Relaxed point defects in Sr3SnO (Pm-3m)

Each is one defect in a periodic cell, named by the atoms that it adds and removes. Nearby atoms may have rearranged, and its site needn't be the most stable one. Unless it was free, the lattice is the bulk crystal's, which may come from another functional.

One interstitial H atom (HO10Sn10Sr30, charge +1), relaxed in r2SCAN+rVV10:
51
Lattice="-5.1212 0 -10.2423 5.1212 -10.2423 0 -10.2423 0 5.1212" pbc="T T T"
H -0.002 -10.232 -8.453
Sr -5.106 -7.663 -7.677
O -2.543 -7.688 -7.679
Sr -7.662 -5.117 -7.679
Sr -2.551 -5.119 -7.652
Sr -5.11 -2.576 -7.662
O -7.661 -2.548 -7.684
Sr -7.701 0.001 -7.651
Sr -2.565 -7.68 -5.107
Sr -7.629 -7.633 -5.113
Sn -10.228 -5.127 -5.106
Sn -5.108 -5.118 -5.114
Sr -12.746 -2.611 -5.113
Sr -7.679 -2.568 -5.108
Sr -2.554 -2.554 -5.107
Sn -10.243 -0.001 -5.102
Sn -5.121 0.001 -5.108
O -7.679 -7.697 -2.553
Sr 0.001 -7.663 -2.559
Sr -2.566 -5.128 -2.558
Sr -5.118 -2.571 -2.563
Sr 0.011 -2.615 -2.558
O -12.797 -2.549 -2.556
Sr -2.603 0.001 -2.556
Sr -10.232 -7.656 -2.528
Sr -5.109 -7.677 -2.533
O -2.555 -7.686 -2.547
O 2.571 -7.683 -2.543
Sr -7.671 -5.123 -2.534
Sr -10.225 -2.566 -2.532
O -7.672 -2.561 -2.547
O -2.551 -2.559 -2.546
Sr -12.77 -0.002 -2.541
Sr -7.667 -0.001 -2.548
Sn 0.015 -10.238 0.012
Sr -7.673 -7.686 0.017
Sr -2.551 -7.678 0.014
Sr 2.53 -7.633 0.007
Sn -10.234 -5.12 0.009
Sn -5.111 -5.126 0.011
Sn 0.009 -5.108 0.007
Sr -7.665 -2.551 0.014
Sr -2.594 -2.596 0
Sn -5.11 -10.24 0.079
Sr -7.671 -5.123 2.549
O -2.545 -7.68 2.581
Sr -5.106 -7.635 2.573
O -7.666 -2.561 2.578
Sr -5.105 -2.576 2.567
Sr -7.616 -0.001 2.569
Sn -5.109 -10.239 5.011

One interstitial H atom (HO10Sn10Sr30, charge -1), relaxed in r2SCAN+rVV10:
51
Lattice="-5.1212 0 -10.2423 5.1212 -10.2423 0 -10.2423 0 5.1212" pbc="T T T"
Sr -2.561 -10.241 -7.687
Sr -5.115 -7.686 -7.684
O -2.556 -7.665 -7.691
Sr -0.007 -7.688 -7.704
Sr -2.562 -5.102 -7.721
O -7.684 -2.576 -7.68
Sr -5.128 -2.564 -7.683
Sr -7.679 -5.137 -7.644
Sn -4.876 -10.236 -5.11
Sn 0.044 -10.24 -5.131
Sr -7.66 -7.81 -5.125
Sr -2.535 -7.678 -5.135
Sn -10.242 -5.121 -5.125
Sn -5.12 -5.13 -5.131
Sr -7.665 -2.544 -5.118
Sr -2.566 -2.528 -5.138
Sr -12.823 -2.431 -5.122
H -12.804 -0.002 -5.125
Sr -7.656 -10.241 -2.677
Sr 2.542 -10.237 -2.559
O -7.676 -7.703 -2.588
Sr -5.097 -7.694 -2.571
O -2.547 -7.669 -2.551
Sr 0.004 -7.676 -2.572
Sr -7.675 -5.136 -2.595
Sr -2.563 -5.12 -2.567
Sr -10.229 -2.572 -2.564
O -7.674 -2.574 -2.555
Sr -5.125 -2.575 -2.558
O -2.573 -2.57 -2.576
Sr -0.028 -2.554 -2.56
O -12.801 -2.542 -2.579
Sr -7.665 -0.001 -2.567
Sr -7.677 -7.711 -0.018
Sr -2.557 -7.722 0.01
Sr 2.547 -7.705 -0.01
Sn -10.23 -5.116 -0.003
Sn -5.132 -5.126 -0.001
Sn 0.001 -5.112 0.003
Sr -2.586 -2.565 0.008
Sr -7.685 -2.537 0.014
Sn -10.24 0 -0.001
Sn -5.162 0 0.004
Sn -0.24 -0.007 -0.016
O -7.69 -7.666 2.548
Sr -5.134 -7.675 2.557
O -2.562 -7.697 2.574
Sr -7.683 -5.101 2.586
Sr -5.115 -2.56 2.575
O -7.684 -2.537 2.582
Sr -2.588 -10.24 2.67
